Relaxed point defects in AgInMg2Se4 (Pmn21)

Each is one defect in a periodic cell, named by the atoms that it adds and removes. Nearby atoms may have rearranged, and its site needn't be the most stable one. Unless it was free, the lattice is the bulk crystal's, which may come from another functional.

One Se vacancy (Ag6In6Mg12Se23, charge +2), loosely relaxed in r2SCAN:
47
Lattice="0 7.2989 -6.9513 8.5807 0 -6.9513 -8.5807 -7.2989 -6.9513" pbc="T T T"
Se 0.041 -1.37 -18.284
Ag -0.499 0.889 -17.189
Se -2.12 -2.442 -14.847
Se 2.175 -2.364 -14.825
Se -4.317 1.325 -14.808
Se -0.017 1.227 -14.684
Se 4.319 1.325 -14.705
Se 6.433 4.83 -14.732
Se -0.064 -6.09 -14.587
Mg -2.213 -4.852 -13.991
In -0.005 -1.275 -13.968
Ag -4.299 -1.196 -14.014
Mg -2.179 2.42 -13.933
Mg 2.112 2.432 -13.925
Se -2.18 -4.849 -11.418
Se -0.075 -1.365 -11.358
Se 2.155 2.418 -11.353
Se -4.173 -1.22 -11.322
Se 6.466 2.448 -11.281
Se -2.113 2.538 -11.334
Se 4.306 -1.174 -11.174
Se 4.279 6.012 -11.23
In -4.188 -6.143 -10.456
Mg 6.449 4.871 -10.462
Mg -2.129 -2.534 -10.382
Mg -6.347 -2.266 -10.434
Ag 0.011 1.113 -10.386
In 4.317 1.337 -10.416
Mg 2.142 4.816 -10.394
Mg 2.079 -1.675 -10.162
In -3.672 0.966 -10.173
Mg -6.558 -4.866 -8.263
Se -2.126 -2.457 -7.825
Se 2.091 -2.44 -7.788
Se 4.208 1.343 -7.812
Se 2.115 4.792 -7.81
Se -0.002 1.188 -7.717
In 0.006 6.016 -6.98
In -0.034 -1.266 -6.85
Ag -4.237 -1.195 -6.852
Ag 4.286 -1.147 -6.923
Mg -2.095 2.439 -6.878
Mg 2.088 2.413 -6.833
Se -0.001 -1.339 -4.271
Se 2.205 2.485 -4.168
Mg -2.161 -2.37 -3.367
Ag -0.026 1.136 -3.34

One Se vacancy (Ag6In6Mg12Se23, charge -2), loosely relaxed in r2SCAN:
47
Lattice="0 7.2989 -6.9513 8.5807 0 -6.9513 -8.5807 -7.2989 -6.9513" pbc="T T T"
Se -0.057 -1.419 -18.232
Ag -0.801 0.95 -17.276
Se -2.15 -2.455 -14.819
Se 2.069 -2.419 -14.767
Se 4.217 1.307 -14.843
Se 6.416 4.764 -14.78
Se -0.076 1.236 -14.707
Se -4.368 1.264 -14.562
Mg 2.143 2.365 -13.863
Mg -1.84 -4.79 -13.762
In -0.069 -1.225 -13.82
Mg -2.219 2.443 -13.82
Ag -4.316 -1.282 -13.703
Se -0.539 -4.127 -11.622
Se 0.155 -0.802 -11.261
Se 6.351 2.337 -11.302
Se 2.193 2.414 -11.255
Se -2.288 2.483 -11.272
Se 4.177 5.929 -11.208
Se 4.13 -1.349 -11.116
Se -4.201 -1.051 -11.088
Se -6.161 -4.788 -11.028
Mg 1.721 -2.822 -10.685
In -4.905 1.727 -10.687
Mg -1.913 -2.193 -10.524
Mg 6.308 4.773 -10.465
Mg -6.314 -2.26 -10.412
In -3.599 -6.154 -10.321
In 4.243 1.132 -10.29
Mg 2.124 4.787 -10.345
Ag -0.111 1.595 -10.13
Mg -6.507 -4.949 -8.27
Se 2.037 -2.573 -8.021
Se 8.497 1.026 -7.955
Se -2.163 -2.459 -7.913
Se 2.11 4.726 -7.745
Se 4.412 1.339 -7.639
Se 0.049 1.201 -7.515
In -0.005 -1.373 -6.981
Mg -2.259 2.328 -6.951
Ag 4.17 -1.278 -6.916
In -0.032 5.936 -6.936
Ag -4.268 -1.11 -6.82
Mg 2.22 2.36 -6.688
Se -0.011 -1.41 -4.361
Ag 0.104 1.201 -3.744
Mg -2.219 -2.451 -3.484

One Se vacancy (Ag6In6Mg12Se23, charge +1, atomic moments summing to 0.5 μB), relaxed in r2SCAN:
47
Lattice="0 7.2989 -6.9513 8.5807 0 -6.9513 -8.5807 -7.2989 -6.9513" pbc="T T T"
Se 0.035 -1.388 -18.291
Ag -0.445 0.899 -17.202
Se 2.178 -2.384 -14.853
Se -2.117 -2.436 -14.845
Se -4.268 1.311 -14.804
Se 4.29 1.319 -14.768
Se 6.442 4.822 -14.778
Se 0.006 1.223 -14.674
Se -0.036 -6.086 -14.546
In 0.017 -1.279 -13.963
Mg -2.185 -4.829 -13.946
Ag -4.287 -1.198 -13.886
Mg 2.175 2.389 -13.877
Mg -2.139 2.43 -13.839
Se -2.142 -4.776 -11.369
Se -0.009 -1.418 -11.353
Se -2.124 2.421 -11.278
Se 2.152 2.415 -11.299
Se 6.455 2.429 -11.327
Se 4.332 -1.208 -11.19
Se -4.205 -1.139 -11.248
Se 4.309 6.025 -11.234
Mg -6.314 -2.284 -10.479
In -4.435 1.397 -10.48
Mg 6.454 4.836 -10.461
In -4.129 -6.126 -10.445
Mg -2.166 -2.392 -10.359
Ag 0.012 1.054 -10.361
In 4.32 1.301 -10.42
Mg 2.161 4.828 -10.396
Mg 2.138 -1.864 -10.181
Mg -6.515 -4.888 -8.258
Se -2.102 -2.465 -7.798
Se 2.095 -2.461 -7.755
Se 4.251 1.345 -7.804
Se 2.136 4.8 -7.811
Se 0.023 1.201 -7.694
Mg -2.15 2.401 -6.96
In 0.002 5.993 -6.992
Ag -4.232 -1.156 -6.9
Ag 4.298 -1.164 -6.94
In -0.024 -1.249 -6.841
Mg 2.118 2.414 -6.837
Se 0.018 -1.315 -4.255
Se 2.224 2.448 -4.164
Mg -2.123 -2.479 -3.443
Ag -0.045 1.168 -3.295

One Mg vacancy (Ag6In6Mg11Se24, charge -2), relaxed in r2SCAN:
47
Lattice="0 7.2989 -6.9513 8.5807 0 -6.9513 -8.5807 -7.2989 -6.9513" pbc="T T T"
Se -0.004 -1.344 -18.241
Ag 0.106 1.238 -17.352
Se 2.076 -2.6 -14.776
Se -2.138 -2.449 -14.778
Se 4.303 1.316 -14.757
Se 6.491 4.834 -14.811
Se -0.011 1.227 -14.666
Se 0.114 -6.025 -14.605
In 0.079 -1.296 -13.966
Mg -2.05 -4.905 -13.932
Ag -4.258 -1.019 -13.916
Mg -2.218 2.371 -13.935
Mg 2.14 2.423 -13.927
Se 2.203 -4.87 -11.45
Se -2.16 -4.871 -11.334
Se 0.008 -1.339 -11.318
Se -2.188 2.435 -11.326
Se 6.417 2.443 -11.322
Se 2.171 2.467 -11.329
Se -4.294 -1.232 -11.206
Se 4.282 -1.231 -11.222
Se 4.301 6.089 -11.201
Mg 2.134 -2.545 -10.482
Mg -2.149 -2.45 -10.455
Mg -6.437 -2.442 -10.353
Ag -0.031 1.168 -10.41
In 4.286 1.241 -10.435
In -4.383 1.273 -10.439
Mg 2.161 4.888 -10.405
Mg 6.437 4.87 -10.4
In -4.268 -6.021 -10.315
Se -2.126 -2.459 -7.852
Se 2.133 -2.451 -7.87
Se -4.417 -5.842 -7.797
Se 4.304 1.347 -7.832
Se 2.119 4.862 -7.836
Se 0.025 1.217 -7.727
Ag -4.431 -1.254 -6.99
In -0.005 -1.28 -6.966
Mg -2.129 2.429 -6.954
In 0.006 6.151 -6.957
Ag 4.322 -1.179 -6.92
Mg 2.162 2.461 -6.925
Se 0 -1.325 -4.355
Se 2.183 2.437 -4.374
Mg -2.157 -2.453 -3.492
Ag -0.002 1.181 -3.299

One Mg vacancy (Ag6In6Mg11Se24, charge -1, atomic moments summing to 0.7 μB), relaxed in r2SCAN:
47
Lattice="0 7.2989 -6.9513 8.5807 0 -6.9513 -8.5807 -7.2989 -6.9513" pbc="T T T"
Se 0.006 -1.323 -18.24
Ag 0.093 1.253 -17.356
Se 2.166 -2.529 -14.789
Se -2.136 -2.435 -14.788
Se 4.291 1.309 -14.773
Se 6.489 4.832 -14.794
Se -0.005 1.192 -14.679
Se 0.08 -6.008 -14.64
Mg -2.087 -4.893 -13.916
In 0.061 -1.317 -13.929
Ag -4.269 -1.034 -13.909
Mg -2.209 2.365 -13.929
Mg 2.127 2.416 -13.908
Se 2.177 -4.863 -11.478
Se -2.164 -4.858 -11.325
Se 0.014 -1.342 -11.308
Se -2.194 2.433 -11.326
Se 6.417 2.44 -11.311
Se 2.169 2.457 -11.318
Se -4.298 -1.221 -11.212
Se 4.284 -1.238 -11.213
Se 4.302 6.084 -11.202
Mg 2.133 -2.543 -10.462
In -4.393 1.289 -10.462
Mg -6.436 -2.466 -10.413
Mg -2.149 -2.439 -10.446
Ag -0.032 1.173 -10.41
In 4.283 1.237 -10.422
Mg 2.163 4.88 -10.405
Mg 6.44 4.873 -10.419
In -4.267 -6.037 -10.334
Se 2.132 -2.465 -7.859
Se -4.436 -5.849 -7.796
Se -2.117 -2.468 -7.847
Se 4.296 1.338 -7.824
Se 2.12 4.876 -7.832
Se 0.022 1.207 -7.732
Ag -4.354 -1.206 -6.961
In 0.005 6.153 -6.954
In 0.009 -1.28 -6.949
Ag 4.316 -1.187 -6.922
Mg -2.121 2.417 -6.943
Mg 2.154 2.457 -6.94
Se 2.18 2.419 -4.381
Se 0.001 -1.332 -4.34
Mg -2.156 -2.456 -3.479
Ag 0.001 1.177 -3.336

One In vacancy (Ag6In5Mg12Se24, charge -3), relaxed in r2SCAN:
47
Lattice="0 7.2989 -6.9513 8.5807 0 -6.9513 -8.5807 -7.2989 -6.9513" pbc="T T T"
Se 0.002 -1.32 -18.233
Ag -0.016 1.255 -17.153
Se -1.946 -2.417 -14.781
Se 1.94 -2.403 -14.781
Se 4.277 1.337 -14.784
Se 6.491 4.853 -14.826
Se 0.013 -6.069 -14.675
Se -4.282 1.294 -14.747
Se 0.004 1.124 -14.579
Mg -2.134 -4.723 -13.954
Mg -2.026 2.382 -13.968
Mg 2.023 2.384 -13.97
Ag -4.116 -1.331 -13.934
Se 2.174 -4.853 -11.353
Se -0.011 -1.38 -11.364
Se 6.391 2.466 -11.352
Se -2.18 -4.838 -11.34
Se -2.176 2.461 -11.329
Se 2.157 2.469 -11.329
Se -4.285 -1.237 -11.222
Se 4.273 -1.221 -11.209
Se 4.306 6.086 -11.19
Mg 2.028 -2.406 -10.456
In -4.308 1.242 -10.453
In -4.263 -6.017 -10.385
Mg -2.058 -2.379 -10.424
Ag -0.033 1.023 -10.448
In 4.264 1.257 -10.443
Mg 2.155 4.873 -10.433
Mg -6.408 -2.414 -10.282
Mg 6.44 4.861 -10.281
Se 2.113 4.861 -7.853
Se -2.175 -2.435 -7.81
Se 2.171 -2.448 -7.844
Se 4.301 1.327 -7.827
Se 0.016 1.239 -7.724
Mg -6.394 -4.717 -7.022
Ag -4.485 -1.286 -6.988
In -0.001 -1.287 -7.041
Mg -2.157 2.431 -6.982
Ag 4.325 -1.182 -6.893
Mg 2.162 2.452 -6.946
In 0.014 6.078 -6.898
Se 0.006 -1.331 -4.393
Se 2.184 2.464 -4.372
Mg -2.161 -2.43 -3.515
Ag -0.014 1.187 -3.431

One In vacancy (Ag6In5Mg12Se24, charge -2, atomic moments summing to 0.7 μB), relaxed in r2SCAN:
47
Lattice="0 7.2989 -6.9513 8.5807 0 -6.9513 -8.5807 -7.2989 -6.9513" pbc="T T T"
Se 0.005 -1.315 -18.255
Ag -0.029 1.224 -17.213
Se -1.884 -2.386 -14.776
Se 1.987 -2.419 -14.806
Se 4.278 1.335 -14.774
Se 6.487 4.856 -14.818
Se -0.01 -6.072 -14.684
Se -4.301 1.307 -14.744
Se 0.024 1.163 -14.635
Mg -2.139 -4.725 -13.943
Ag -4.093 -1.302 -13.916
Mg -2.051 2.348 -13.915
Mg 2.055 2.417 -13.943
Se -0.022 -1.375 -11.427
Se -2.181 -4.834 -11.332
Se 2.164 -4.836 -11.323
Se -2.168 2.45 -11.307
Se 2.146 2.462 -11.32
Se 6.392 2.468 -11.342
Se -4.287 -1.23 -11.212
Se 4.264 -1.22 -11.21
Se 4.318 6.076 -11.179
In -4.267 -6.028 -10.398
Mg -6.427 -2.422 -10.361
Mg -2.054 -2.375 -10.434
Mg 2.016 -2.371 -10.449
Ag -0.027 0.995 -10.433
In -4.31 1.254 -10.442
In 4.263 1.263 -10.443
Mg 2.16 4.869 -10.432
Mg 6.462 4.86 -10.303
Se -2.188 -2.478 -7.814
Se 2.148 -2.425 -7.841
Se 4.306 1.34 -7.829
Se 2.15 4.861 -7.843
Se 0.003 1.228 -7.728
Mg -6.459 -4.775 -6.973
Ag -4.443 -1.26 -6.982
In -0.022 -1.281 -7.004
Mg -2.151 2.437 -6.97
Mg 2.153 2.436 -6.954
Ag 4.318 -1.174 -6.891
In 0.022 6.065 -6.925
Se -0.001 -1.336 -4.372
Se 2.182 2.451 -4.374
Mg -2.17 -2.43 -3.504
Ag -0.022 1.186 -3.445

One interstitial Se atom (Ag6In6Mg12Se25, charge -2), loosely relaxed in r2SCAN:
49
Lattice="0 7.2989 -6.9513 8.5807 0 -6.9513 -8.5807 -7.2989 -6.9513" pbc="T T T"
Se 0.008 -1.329 -18.304
Se 2.495 2.22 -18.076
Ag -0.058 1.256 -17.434
Se -2.164 -2.392 -14.903
Se 2.186 -2.413 -14.885
Se -0.001 -6.225 -14.848
Se 6.409 4.798 -14.814
Se -0.003 1.13 -14.743
Se 4.411 1.207 -14.71
Se -4.45 1.338 -14.614
Mg 2.164 2.356 -14.105
Mg -2.135 2.362 -13.988
Mg -1.966 -4.793 -13.797
Ag -4.281 -1.2 -13.836
In 0.018 -1.359 -13.716
Se -0.008 -3.699 -12.361
Se 2.279 2.507 -11.491
Se -2.09 2.496 -11.393
Se 6.369 2.496 -11.302
Se -2.53 -5.08 -11.213
Se -4.084 -1.411 -11.196
Se 4.197 -1.263 -11.203
Se 4.151 6.049 -11.232
Se 0.027 -0.692 -11.077
Mg -1.789 -2.586 -10.66
Mg 1.865 -2.524 -10.67
Mg -6.368 -2.403 -10.467
Mg 6.374 4.951 -10.477
In -3.991 1.044 -10.369
In 4.265 1.224 -10.437
Mg 2.083 4.804 -10.438
In -4.595 -6.129 -10.242
Ag 0.134 1.734 -10.163
Se -2.043 -2.542 -8.013
Se 2.128 -2.502 -8.018
Se 2.125 4.783 -7.865
Se 4.387 1.357 -7.832
Se 0.058 1.227 -7.589
In 0.027 -1.344 -7.059
In -0.018 5.98 -6.997
Ag -4.177 -1.357 -6.912
Ag 4.205 -1.158 -6.949
Mg -2.116 2.415 -6.9
Mg 2.241 2.396 -6.902
Mg -6.632 -4.796 -6.765
Se -0.055 -1.433 -4.439
Se 2.004 2.462 -4.354
Ag -0.127 1.054 -3.572
Mg -2.241 -2.449 -3.502

One interstitial Se atom (Ag6In6Mg12Se25, charge -1, atomic moments summing to 0.7 μB), loosely relaxed in r2SCAN:
49
Lattice="0 7.2989 -6.9513 8.5807 0 -6.9513 -8.5807 -7.2989 -6.9513" pbc="T T T"
Se 0.013 -1.304 -18.281
Se 2.534 2.246 -18.09
Ag -0.018 1.352 -17.564
Se -2.154 -2.39 -14.879
Se 2.161 -2.414 -14.863
Se 0.002 1.21 -14.843
Se 6.43 4.805 -14.806
Se -0.002 -6.144 -14.743
Se 4.411 1.216 -14.714
Se -4.453 1.34 -14.647
Mg 2.176 2.374 -14.097
Mg -2.152 2.356 -14.009
In 0.01 -1.253 -13.897
Mg -2.019 -4.766 -13.777
Ag -4.304 -1.185 -13.85
Se 0 -3.615 -12.165
Se 2.275 2.454 -11.482
Se -2.104 2.432 -11.403
Se 0.008 -0.744 -11.251
Se 6.407 2.47 -11.306
Se -2.542 -5.094 -11.227
Se -4.133 -1.439 -11.208
Se 4.229 -1.27 -11.194
Se 4.168 5.996 -11.238
Mg -1.89 -2.599 -10.598
Mg 1.951 -2.492 -10.607
Mg -6.403 -2.447 -10.465
Mg 6.4 4.919 -10.478
In -4.003 0.992 -10.354
In 4.301 1.218 -10.433
Mg 2.089 4.772 -10.435
In -4.601 -6.195 -10.27
Ag 0.115 1.662 -10.222
Se -2.063 -2.526 -7.98
Se 2.122 -2.479 -7.987
Se 2.111 4.79 -7.861
Se 4.379 1.366 -7.834
Se 0.053 1.189 -7.651
In 0.015 -1.351 -7.005
Ag 4.235 -1.148 -6.955
In -0.014 6.007 -6.976
Ag -4.202 -1.326 -6.896
Mg -2.095 2.412 -6.91
Mg 2.216 2.387 -6.919
Mg -6.594 -4.765 -6.743
Se -0.053 -1.436 -4.394
Se 2.009 2.424 -4.361
Mg -2.228 -2.495 -3.49
Ag -0.105 1.051 -3.475

One interstitial Ag atom (Ag7In6Mg12Se24, charge +1), relaxed in r2SCAN:
49
Lattice="0 7.2989 -6.9513 8.5807 0 -6.9513 -8.5807 -7.2989 -6.9513" pbc="T T T"
Se -0.016 -1.37 -18.276
Ag -0.051 1.073 -17.379
Se -2.143 -2.474 -14.819
Se 2.134 -2.493 -14.831
Se -4.297 1.338 -14.799
Se 4.301 1.327 -14.791
Se 6.465 4.832 -14.825
Se -0.007 -6.088 -14.696
Se 0.012 1.182 -14.634
Mg -2.146 -4.891 -13.927
In 0.002 -1.349 -13.94
Ag -4.292 -1.172 -13.927
Mg -2.166 2.404 -13.888
Mg 2.179 2.408 -13.863
Se 6.431 2.463 -11.355
Se -2.188 -4.821 -11.331
Se 2.138 -4.808 -11.324
Se 0.006 -1.39 -11.321
Se -4.379 -1.166 -11.265
Se 4.398 -1.181 -11.284
Se 2.163 2.439 -11.31
Se -2.186 2.451 -11.333
Se 4.282 6.075 -11.24
Mg -6.452 -2.46 -10.454
Mg -2.275 -2.348 -10.534
Mg 2.288 -2.34 -10.535
Ag -0.033 1.135 -10.457
In 4.319 1.285 -10.451
In -4.319 -6.052 -10.446
In -4.319 1.286 -10.431
Mg 2.16 4.863 -10.432
Mg 6.407 4.86 -10.45
Ag 0.012 -3.734 -9.252
Se -2.069 -2.466 -7.906
Se 2.104 -2.47 -7.908
Se 4.284 1.315 -7.853
Se 2.116 4.855 -7.866
Se 0.013 1.244 -7.792
Mg -6.456 -4.899 -6.969
Ag -4.322 -1.178 -6.98
Mg -2.125 2.431 -6.973
Mg 2.154 2.445 -6.987
In -0.005 6.037 -6.978
In 0.023 -1.175 -6.919
Ag 4.344 -1.172 -6.936
Se 2.166 2.444 -4.413
Se 0.028 -1.316 -4.349
Mg -2.105 -2.439 -3.486
Ag -0.005 1.203 -3.449

One interstitial In atom (Ag6In7Mg12Se24, charge +3), relaxed in r2SCAN:
49
Lattice="0 7.2989 -6.9513 8.5807 0 -6.9513 -8.5807 -7.2989 -6.9513" pbc="T T T"
Se 0.053 -1.353 -18.205
Ag -0.183 1.105 -17.403
Se -2.114 -2.435 -14.758
Se 0.262 1.082 -14.795
Se -0.223 -6.209 -14.714
Se 2.158 -2.602 -14.731
Se 4.318 1.329 -14.715
Se 6.39 4.804 -14.696
Mg -1.816 2.231 -14.063
Mg -2.245 -4.86 -13.885
In 0.021 -1.334 -13.854
Ag -4.249 -1.124 -13.87
Mg 2.187 2.474 -13.82
Se 2.287 -4.754 -11.418
Se -2.291 2.543 -11.427
Se -2.173 -4.778 -11.302
Se -0.04 -1.274 -11.264
Se 2.138 2.528 -11.278
Se 6.398 2.474 -11.26
Se -4.285 -1.247 -11.197
Se 4.273 -1.236 -11.13
Se 4.323 6.12 -11.1
In -4.289 -5.995 -10.447
Mg -6.405 -2.477 -10.421
Mg -2.162 -2.406 -10.373
In 4.258 1.387 -10.366
Mg 6.464 4.897 -10.381
Mg 2.053 -2.342 -10.294
In -4.297 1.136 -10.323
Ag 0.154 1.138 -10.288
Mg 2.175 4.939 -10.333
Se -2.078 -2.538 -7.755
Se 2.108 -2.443 -7.775
Se 4.22 1.281 -7.793
Se 2.154 4.89 -7.769
Se -4.254 -5.842 -7.735
Se -0.023 1.224 -7.695
Mg -6.702 -5.125 -7.113
Ag -4.266 -1.099 -6.929
Mg -2.111 2.426 -6.855
Mg 2.125 2.456 -6.918
In -0.035 5.948 -6.899
In 0.036 -1.214 -6.837
Ag 4.265 -1.177 -6.784
In -4.287 -3.58 -5.883
Se 0.007 -1.336 -4.272
Se 2.139 2.425 -4.326
Ag -0.045 1.177 -3.459
Mg -2.092 -2.357 -3.309

One interstitial In atom (Ag6In7Mg12Se24, charge +1), relaxed in r2SCAN:
49
Lattice="0 7.2989 -6.9513 8.5807 0 -6.9513 -8.5807 -7.2989 -6.9513" pbc="T T T"
Se -0.016 -1.477 -18.324
Ag -0.048 0.921 -17.452
Se -2.145 -2.507 -14.794
Se 2.124 -2.487 -14.821
Se -4.275 1.323 -14.793
Se 4.295 1.385 -14.815
Se 6.453 4.854 -14.843
Se 0.008 -6.097 -14.69
Se 0.006 1.165 -14.654
Ag -4.3 -1.196 -13.952
Mg -2.147 -4.924 -13.94
In -0.015 -1.355 -13.903
Mg -2.183 2.446 -13.878
Mg 2.189 2.465 -13.874
Se -2.231 -4.841 -11.354
Se 2.195 -4.806 -11.365
Se 6.432 2.452 -11.359
Se -0.005 -1.385 -11.296
Se -4.405 -1.161 -11.283
Se 4.4 -1.166 -11.287
Se -2.147 2.45 -11.329
Se 2.164 2.431 -11.328
Se 4.307 6.056 -11.19
Mg -2.335 -2.337 -10.506
Mg 2.326 -2.312 -10.494
In -4.288 1.292 -10.452
Mg 2.162 4.848 -10.456
In -4.331 -6.073 -10.436
Mg -6.447 -2.476 -10.434
Ag -0.005 1.132 -10.433
In 4.319 1.292 -10.45
Mg 6.414 4.826 -10.411
In 0.008 -3.808 -9.354
Se 4.272 1.34 -7.862
Se 2.123 4.83 -7.891
Se -2.196 -2.372 -7.832
Se 2.213 -2.352 -7.822
Se 0.003 1.259 -7.78
Mg -6.429 -4.9 -6.997
Ag -4.405 -1.093 -6.973
Mg 2.144 2.439 -6.966
Mg -2.128 2.458 -6.975
In 0.008 6.016 -7.02
In 0.006 -1.169 -6.936
Ag 4.412 -1.095 -6.859
Se 0.033 -1.324 -4.364
Se 2.158 2.426 -4.392
Mg -2.102 -2.431 -3.502
Ag -0.021 1.18 -3.441

One interstitial In atom (Ag6In7Mg12Se24, charge +2, atomic moments summing to 0.7 μB), relaxed in r2SCAN:
49
Lattice="0 7.2989 -6.9513 8.5807 0 -6.9513 -8.5807 -7.2989 -6.9513" pbc="T T T"
Se -0.038 -1.38 -18.275
Ag -0.043 1.042 -17.447
Se -2.16 -2.484 -14.792
Se 2.149 -2.491 -14.812
Se -4.299 1.328 -14.795
Se 4.324 1.336 -14.787
Se 6.448 4.832 -14.818
Se -0.011 -6.097 -14.686
Se 0.015 1.19 -14.63
Ag -4.324 -1.189 -13.969
Mg -2.156 -4.916 -13.946
In -0.005 -1.38 -13.942
Mg -2.201 2.389 -13.85
Mg 2.221 2.394 -13.825
Se -2.24 -4.807 -11.338
Se 2.19 -4.756 -11.337
Se -0.002 -1.43 -11.289
Se -4.468 -1.117 -11.303
Se 4.493 -1.145 -11.32
Se -2.149 2.433 -11.313
Se 2.166 2.404 -11.295
Se 6.459 2.482 -11.338
Se 4.269 6.063 -11.229
Mg -2.402 -2.3 -10.594
Mg 2.4 -2.257 -10.587
In -4.36 -6.072 -10.435
Mg -6.483 -2.463 -10.433
Ag -0.015 1.103 -10.43
In -4.294 1.304 -10.417
In 4.357 1.308 -10.444
Mg 2.162 4.831 -10.424
Mg 6.39 4.866 -10.423
In 0.017 -3.76 -9.372
Se -2.072 -2.461 -7.925
Se 2.105 -2.461 -7.924
Se 4.271 1.302 -7.854
Se 2.095 4.836 -7.866
Se 0.014 1.252 -7.786
Mg -6.46 -4.913 -6.993
Ag -4.326 -1.157 -6.995
Mg 2.156 2.441 -6.968
In -0.015 6.027 -6.982
Ag 4.363 -1.152 -6.903
In 0.019 -1.135 -6.887
Mg -2.112 2.445 -6.948
Se 2.15 2.447 -4.398
Se 0.048 -1.324 -4.342
Mg -2.068 -2.455 -3.467
Ag -0.006 1.186 -3.434

Se in place of one Ag atom (Ag5In6Mg12Se25, charge +3), relaxed in r2SCAN:
48
Lattice="0 7.2989 -6.9513 8.5807 0 -6.9513 -8.5807 -7.2989 -6.9513" pbc="T T T"
Se -0.003 -1.296 -18.201
Se -0.043 1.195 -17.388
Se 0.007 1.19 -14.856
Se -2.182 -2.475 -14.758
Se 0.021 -6.07 -14.677
Se 2.21 -2.45 -14.736
Se -4.303 1.309 -14.725
Se 4.337 1.313 -14.744
Se 6.427 4.848 -14.74
Mg -2.152 -4.934 -14.007
In 0.003 -1.438 -13.946
Ag -4.344 -1.189 -13.872
Mg -2.222 2.522 -13.926
Mg 2.264 2.529 -13.941
Se 0.005 -1.272 -11.376
Se 2.155 2.422 -11.393
Se -2.171 2.485 -11.361
Se -2.207 -4.922 -11.273
Se 6.451 2.466 -11.291
Se 4.236 6.056 -11.252
Se 2.178 -4.895 -11.241
Se -4.247 -1.24 -11.232
Se 4.312 -1.239 -11.21
In 4.289 1.249 -10.467
Mg -2.091 -2.351 -10.412
Mg 2.139 -2.302 -10.411
Ag -0.013 1.233 -10.41
Mg 2.109 4.818 -10.444
Mg 6.301 4.84 -10.372
In -4.468 -6.161 -10.335
Mg -6.32 -2.421 -10.333
In -4.127 1.167 -10.343
Se -2.073 -2.427 -7.878
Se 2.101 -2.412 -7.873
Se 4.266 1.34 -7.859
Se 0.006 1.222 -7.767
Se 2.128 4.833 -7.848
In 0.001 6.037 -7.09
Mg -6.452 -4.884 -6.969
Ag 4.262 -1.141 -6.966
Mg 2.127 2.412 -6.982
Ag -4.181 -1.174 -6.878
In 0.014 -1.216 -6.904
Mg -2.087 2.428 -6.913
Se 2.184 2.526 -4.384
Se -0.006 -1.32 -4.319
Ag 0.038 1.183 -3.473
Mg -2.145 -2.409 -3.424

Se in place of one Ag atom (Ag5In6Mg12Se25, charge +1), relaxed in r2SCAN:
48
Lattice="0 7.2989 -6.9513 8.5807 0 -6.9513 -8.5807 -7.2989 -6.9513" pbc="T T T"
Se 0.012 -1.359 -18.233
Se -2.15 -2.504 -14.838
Se 2.158 -2.486 -14.84
Se 4.274 1.313 -14.767
Se 6.454 4.821 -14.785
Se 0.014 -6.162 -14.682
Se -4.282 1.298 -14.734
Se -0.007 1.277 -14.661
Mg -2.102 -4.939 -13.991
In -0.003 -1.365 -14.027
Ag -4.298 -1.233 -13.87
Mg -2.223 2.537 -13.868
Mg 2.217 2.54 -13.892
Se -0.005 -1.325 -11.421
Se 6.429 2.39 -11.35
Se -2.283 -4.809 -11.33
Se 2.25 -4.784 -11.334
Se 2.164 2.421 -11.34
Se -2.175 2.454 -11.307
Se -4.288 -1.249 -11.221
Se 4.304 -1.237 -11.212
Se 4.304 6.001 -11.21
Mg -6.451 -2.48 -10.479
Mg 6.482 4.798 -10.484
In -4.358 -6.176 -10.366
Mg -2.123 -2.373 -10.418
Mg 2.135 -2.337 -10.427
Ag -0.004 1.14 -10.42
In -4.23 1.179 -10.388
In 4.299 1.238 -10.447
Mg 2.145 4.823 -10.416
Se -0.02 -5.282 -10.116
Se -2.123 -2.402 -7.858
Se 2.129 -2.395 -7.868
Se 0.012 1.212 -7.768
Se 4.299 1.316 -7.844
Se 2.132 4.811 -7.847
Mg -6.48 -4.911 -7.025
Mg -2.126 2.406 -6.971
Mg 2.154 2.399 -6.968
Ag -4.304 -1.187 -6.894
In 0.009 -1.238 -6.925
Ag 4.321 -1.169 -6.91
In 0.008 5.95 -6.891
Se 2.2 2.394 -4.381
Se 0.011 -1.363 -4.339
Mg -2.144 -2.423 -3.443
Ag 0.002 1.156 -3.446

Se in place of one Ag atom (Ag5In6Mg12Se25, charge +2, atomic moments summing to 0.7 μB), loosely relaxed in r2SCAN:
48
Lattice="0 7.2989 -6.9513 8.5807 0 -6.9513 -8.5807 -7.2989 -6.9513" pbc="T T T"
Se 0.001 -1.385 -18.262
Se -0.507 0.949 -17.202
Se -2.149 -2.458 -14.777
Se 2.174 -2.429 -14.769
Se -4.297 1.329 -14.752
Se 4.344 1.321 -14.776
Se 6.458 4.856 -14.773
Se 0.039 -6.056 -14.673
Se 0.001 1.216 -14.706
Mg -2.13 -4.91 -14.012
Mg 2.269 2.519 -13.956
In 0.003 -1.371 -13.902
Ag -4.316 -1.178 -13.875
Mg -2.206 2.504 -13.888
Se 2.165 2.429 -11.394
Se -2.275 -4.853 -11.306
Se 2.213 -4.875 -11.29
Se 0.047 -1.32 -11.327
Se 6.413 2.445 -11.317
Se -2.132 2.466 -11.331
Se -4.228 -1.225 -11.229
Se 4.333 -1.247 -11.22
Se 4.277 6.077 -11.24
In 4.28 1.226 -10.465
Mg 2.147 4.832 -10.458
In -4.467 -6.108 -10.37
Mg -6.32 -2.408 -10.369
Mg 2.194 -2.419 -10.436
Mg -2.085 -2.326 -10.38
In -4.212 1.232 -10.404
Ag 0.017 1.189 -10.413
Mg 6.353 4.826 -10.399
Se 2.138 -2.403 -7.872
Se 4.281 1.347 -7.859
Se 2.146 4.847 -7.87
Se -2.071 -2.428 -7.845
Se 0.024 1.23 -7.763
In 0.023 6.053 -7.08
Ag 4.3 -1.137 -6.95
Mg 2.143 2.434 -6.979
Mg -6.423 -4.85 -6.923
Ag -4.225 -1.167 -6.901
In 0.037 -1.219 -6.921
Mg -2.092 2.43 -6.943
Se 2.137 2.524 -4.392
Se 0.029 -1.307 -4.33
Mg -2.11 -2.415 -3.455
Ag -0.003 1.197 -3.445
